Relaxed structures: Fm-3m LiBr(100) on I-42d CdSnP2(100)

9 cells of LiBr(100) on 2 of CdSnP2(100), with [01-1] along [001]; the film is strained by +2.4% and +0.2% in the plane and −0.6% along its normal. The learned potential PET-MAD placed the film on the substrate, for up to three pairs of terminations. DFT then relaxed up to 6 Å on each side of the interface, with the rest of the substrate held and the rest of the film rigid, and the same atoms of each slab alone.

The interface (63 Br, 32 Cd, 63 Li, 64 P and 32 Sn atoms), relaxed in r2SCAN+rVV10:
254
Lattice="0 11.5636 0 -11.823 0 0 0 0 56" pbc="T T F"
P -7.944 8.161 6.959
P -2.032 8.161 6.959
P -9.5 9.686 7.037
P -3.588 9.686 7.037
Sn -8.384 0.091 8.418
Sn -2.473 0.091 8.418
Sn -11.76 8.886 8.427
Sn -5.849 8.886 8.427
Cd -8.512 6.327 8.637
Cd -2.601 6.327 8.637
Cd -6.423 2.183 8.832
Cd -0.512 2.183 8.832
P -10.181 1.321 9.826
P -4.269 1.321 9.826
P -7.417 4.334 9.855
P -1.505 4.334 9.855
P -10.515 7.211 9.884
P -4.603 7.211 9.884
P -7.273 10.14 10.093
P -1.362 10.14 10.093
Sn -8.922 2.884 11.354
Sn -3.011 2.884 11.354
Sn -5.928 5.75 11.39
Sn -0.017 5.75 11.39
Cd -8.908 8.645 11.366
Cd -2.996 8.645 11.366
Cd -11.722 0.061 11.463
Cd -5.81 0.061 11.463
P -10.345 4.336 12.818
P -4.434 4.336 12.818
P -7.436 1.445 12.865
P -1.524 1.445 12.865
P -7.343 7.227 12.865
P -1.431 7.227 12.865
P -10.345 10.118 12.911
P -4.434 10.118 12.911
Sn -8.867 0 14.343
Sn -2.956 0 14.343
Cd -5.912 2.891 14.343
Cd 0 2.891 14.343
Cd -8.867 5.782 14.343
Cd -2.956 5.782 14.343
Sn -5.912 8.673 14.343
Sn 0 8.673 14.343
P -10.299 1.445 15.821
P -4.387 1.445 15.821
P -10.392 7.227 15.821
P -4.48 7.227 15.821
P -7.389 10.118 15.774
P -1.478 10.118 15.774
P -7.389 4.336 15.867
P -1.478 4.336 15.867
Cd -5.912 0 17.299
Cd 0 0 17.299
Sn -8.867 2.891 17.299
Sn -2.956 2.891 17.299
Sn -5.912 5.782 17.299
Sn 0 5.782 17.299
Cd -8.867 8.673 17.299
Cd -2.956 8.673 17.299
P -10.345 4.336 18.73
P -4.434 4.336 18.73
P -7.436 1.445 18.776
P -1.524 1.445 18.776
P -7.343 7.227 18.776
P -1.431 7.227 18.776
P -10.345 10.118 18.823
P -4.434 10.118 18.823
Sn -8.867 0 20.254
Sn -2.956 0 20.254
Cd -5.912 2.891 20.254
Cd 0 2.891 20.254
Cd -8.867 5.782 20.254
Cd -2.956 5.782 20.254
Sn -5.912 8.673 20.254
Sn 0 8.673 20.254
P -10.299 1.445 21.732
P -4.387 1.445 21.732
P -10.392 7.227 21.732
P -4.48 7.227 21.732
P -7.389 10.118 21.686
P -1.478 10.118 21.686
P -7.389 4.336 21.778
P -1.478 4.336 21.778
Cd -5.912 0 23.21
Cd 0 0 23.21
Sn -8.867 2.891 23.21
Sn -2.956 2.891 23.21
Sn -5.912 5.782 23.21
Sn 0 5.782 23.21
Cd -8.867 8.673 23.21
Cd -2.956 8.673 23.21
P -10.345 4.336 24.641
P -4.434 4.336 24.641
P -7.436 1.445 24.688
P -1.524 1.445 24.688
P -7.343 7.227 24.688
P -1.431 7.227 24.688
P -10.345 10.118 24.734
P -4.434 10.118 24.734
Cd -11.666 2.746 26.108
Cd -3.12 5.969 26.073
Sn -2.922 11.515 26.135
Cd -5.963 2.938 26.178
Cd -8.972 5.836 26.159
Sn -11.784 8.687 26.205
Sn -5.893 8.684 26.216
Sn -8.858 11.518 26.186
P -4.318 1.434 27.507
P -1.494 4.399 27.475
P -7.559 4.326 27.555
P -10.09 1.455 27.709
P -10.537 7.162 27.734
P -7.428 10.056 27.741
P -1.475 10.133 27.706
P -4.596 7.169 27.772
Cd -6.225 0.45 28.796
Cd -0.293 0.514 28.846
Sn -3.172 3.141 28.926
P -11.761 3.919 29.096
Sn -6.486 5.978 29.096
Cd -8.551 8.085 29.112
Cd -2.763 8.357 29.059
Sn -0.674 6.327 29.18
Sn -8.888 3.117 29.381
P -1.117 2.466 30.285
P -5.136 3.993 30.323
P -6.499 2.312 30.43
Br -9.905 8.519 31.571
Br -2.425 8.73 31.913
Li -8.365 2.469 32.488
Br -10.713 0.698 32.728
Li -5.049 2.673 32.67
Br -6.37 8.362 32.737
Br -3.074 0.813 32.768
Li -0.85 2.902 32.798
Br -10.843 4.861 32.792
Li -1.064 10.816 32.832
Br -2.861 4.8 32.928
Li -8.784 6.533 32.87
Li -1.033 6.499 32.876
Li -8.8 10.385 32.936
Li -5.014 6.215 33.026
Li -4.809 10.407 33.002
Br -6.883 0.443 33.15
Br -7.023 4.652 33.081
Li -10.731 0.782 35.403
Li -2.936 0.841 35.449
Li -10.724 4.61 35.398
Li -6.74 8.453 35.417
Br -0.909 10.379 35.411
Br -0.913 2.703 35.506
Li -2.896 4.589 35.516
Br -8.842 6.629 35.543
Br -0.898 6.696 35.505
Li -6.875 0.835 35.638
Br -8.847 2.666 35.589
Br -4.879 2.695 35.564
Li -6.905 4.56 35.627
Br -4.803 6.557 35.619
Br -8.879 10.282 35.563
Br -4.734 10.333 35.605
Li -2.871 8.474 35.736
Li -10.766 8.478 35.76
Br -10.758 0.767 38.268
Br -6.818 0.767 38.268
Br -2.877 0.767 38.268
Li -8.788 2.694 38.268
Li -4.847 2.694 38.268
Li -0.906 2.694 38.268
Br -10.758 4.621 38.268
Br -6.818 4.621 38.268
Br -2.877 4.621 38.268
Li -8.788 6.549 38.268
Li -4.847 6.549 38.268
Li -0.906 6.549 38.268
Br -10.758 8.476 38.268
Br -6.818 8.476 38.268
Br -2.877 8.476 38.268
Li -8.788 10.403 38.268
Li -4.847 10.403 38.268
Li -0.906 10.403 38.268
Li -10.758 0.767 40.971
Li -6.818 0.767 40.971
Li -2.877 0.767 40.971
Br -8.788 2.694 40.971
Br -4.847 2.694 40.971
Br -0.906 2.694 40.971
Li -10.758 4.621 40.971
Li -6.818 4.621 40.971
Li -2.877 4.621 40.971
Br -8.788 6.549 40.971
Br -4.847 6.549 40.971
Br -0.906 6.549 40.971
Li -10.758 8.476 40.971
Li -6.818 8.476 40.971
Li -2.877 8.476 40.971
Br -8.788 10.403 40.971
Br -4.847 10.403 40.971
Br -0.906 10.403 40.971
Br -10.758 0.767 43.675
Br -6.818 0.767 43.675
Br -2.877 0.767 43.675
Li -8.788 2.694 43.675
Li -4.847 2.694 43.675
Li -0.906 2.694 43.675
Br -10.758 4.621 43.675
Br -6.818 4.621 43.675
Br -2.877 4.621 43.675
Li -8.788 6.549 43.675
Li -4.847 6.549 43.675
Li -0.906 6.549 43.675
Br -10.758 8.476 43.675
Br -6.818 8.476 43.675
Br -2.877 8.476 43.675
Li -8.788 10.403 43.675
Li -4.847 10.403 43.675
Li -0.906 10.403 43.675
Br -8.788 2.691 46.336
Br -4.847 2.691 46.336
Br -0.906 2.691 46.336
Br -8.788 6.546 46.336
Br -4.847 6.546 46.336
Br -0.906 6.546 46.336
Br -8.788 10.4 46.336
Br -4.847 10.4 46.336
Br -0.906 10.4 46.336
Li -10.746 0.776 46.418
Li -6.805 0.776 46.418
Li -2.864 0.776 46.418
Li -10.746 4.63 46.418
Li -6.805 4.63 46.418
Li -2.864 4.63 46.418
Li -10.746 8.485 46.418
Li -6.805 8.485 46.418
Li -2.864 8.485 46.418
Li -8.786 2.696 48.888
Li -4.845 2.696 48.888
Li -0.904 2.696 48.888
Li -8.786 6.551 48.888
Li -4.845 6.551 48.888
Li -0.904 6.551 48.888
Li -8.786 10.405 48.888
Li -4.845 10.405 48.888
Li -0.904 10.405 48.888
Br -10.757 0.763 49.113
Br -6.816 0.763 49.113
Br -2.875 0.763 49.113
Br -10.757 4.618 49.113
Br -6.816 4.618 49.113
Br -2.875 4.618 49.113
Br -10.757 8.472 49.113
Br -6.816 8.472 49.113
Br -2.875 8.472 49.113

The strained slab of Fm-3m LiBr(100) alone (63 Br and 63 Li atoms), relaxed in r2SCAN+rVV10:
126
Lattice="0 11.5636 0 -11.823 0 0 0 0 30.24" pbc="T T F"
Br -10.495 0.897 6.979
Br -6.561 0.901 6.976
Br -2.616 0.895 6.979
Br -2.62 4.746 6.98
Br -10.507 4.751 6.979
Br -6.558 4.751 6.976
Br -10.5 8.6 6.983
Br -6.558 8.605 6.979
Br -2.617 8.605 6.986
Li -8.521 2.807 7.21
Li -4.587 2.827 7.209
Li -0.637 2.834 7.21
Li -8.54 6.692 7.208
Li -4.61 6.67 7.21
Li -0.647 6.668 7.208
Li -8.556 10.533 7.208
Li -4.596 10.524 7.208
Li -0.687 10.532 7.21
Li -10.503 0.904 9.663
Li -6.56 0.903 9.66
Li -2.621 0.906 9.662
Li -10.502 4.758 9.663
Li -6.566 4.76 9.663
Li -2.622 4.759 9.664
Li -10.504 8.614 9.668
Li -6.562 8.615 9.663
Li -2.622 8.609 9.667
Br -8.528 2.827 9.757
Br -4.589 2.824 9.755
Br -0.648 2.824 9.758
Br -8.53 6.679 9.756
Br -4.589 6.679 9.757
Br -0.649 6.679 9.756
Br -8.53 10.535 9.756
Br -4.589 10.534 9.756
Br -0.647 10.533 9.756
Br -10.502 0.899 12.418
Br -6.561 0.899 12.418
Br -2.62 0.899 12.418
Li -8.532 2.827 12.418
Li -4.591 2.827 12.418
Li -0.65 2.827 12.418
Br -10.502 4.754 12.418
Br -6.561 4.754 12.418
Br -2.62 4.754 12.418
Li -8.532 6.681 12.418
Li -4.591 6.681 12.418
Li -0.65 6.681 12.418
Br -10.502 8.609 12.418
Br -6.561 8.609 12.418
Br -2.62 8.609 12.418
Li -8.532 10.536 12.418
Li -4.591 10.536 12.418
Li -0.65 10.536 12.418
Li -10.502 0.899 15.122
Li -6.561 0.899 15.122
Li -2.62 0.899 15.122
Br -8.532 2.827 15.122
Br -4.591 2.827 15.122
Br -0.65 2.827 15.122
Li -10.502 4.754 15.122
Li -6.561 4.754 15.122
Li -2.62 4.754 15.122
Br -8.532 6.681 15.122
Br -4.591 6.681 15.122
Br -0.65 6.681 15.122
Li -10.502 8.609 15.122
Li -6.561 8.609 15.122
Li -2.62 8.609 15.122
Br -8.532 10.536 15.122
Br -4.591 10.536 15.122
Br -0.65 10.536 15.122
Br -10.502 0.899 17.825
Br -6.561 0.899 17.825
Br -2.62 0.899 17.825
Li -8.532 2.827 17.825
Li -4.591 2.827 17.825
Li -0.65 2.827 17.825
Br -10.502 4.754 17.825
Br -6.561 4.754 17.825
Br -2.62 4.754 17.825
Li -8.532 6.681 17.825
Li -4.591 6.681 17.825
Li -0.65 6.681 17.825
Br -10.502 8.609 17.825
Br -6.561 8.609 17.825
Br -2.62 8.609 17.825
Li -8.532 10.536 17.825
Li -4.591 10.536 17.825
Li -0.65 10.536 17.825
Br -8.532 2.824 20.487
Br -4.591 2.824 20.487
Br -0.65 2.824 20.487
Br -8.532 6.678 20.487
Br -4.591 6.678 20.487
Br -0.65 6.678 20.487
Br -8.532 10.533 20.487
Br -4.591 10.533 20.487
Br -0.65 10.533 20.487
Li -10.49 0.908 20.569
Li -6.549 0.908 20.569
Li -2.608 0.908 20.569
Li -10.49 4.763 20.569
Li -6.549 4.763 20.569
Li -2.608 4.763 20.569
Li -10.49 8.617 20.569
Li -6.549 8.617 20.569
Li -2.608 8.617 20.569
Li -8.53 2.829 23.038
Li -4.589 2.829 23.038
Li -0.648 2.829 23.038
Li -8.53 6.684 23.038
Li -4.589 6.684 23.038
Li -0.648 6.684 23.038
Li -8.53 10.538 23.038
Li -4.589 10.538 23.038
Li -0.648 10.538 23.038
Br -10.501 0.896 23.264
Br -6.56 0.896 23.264
Br -2.619 0.896 23.264
Br -10.501 4.75 23.264
Br -6.56 4.75 23.264
Br -2.619 4.75 23.264
Br -10.501 8.605 23.264
Br -6.56 8.605 23.264
Br -2.619 8.605 23.264
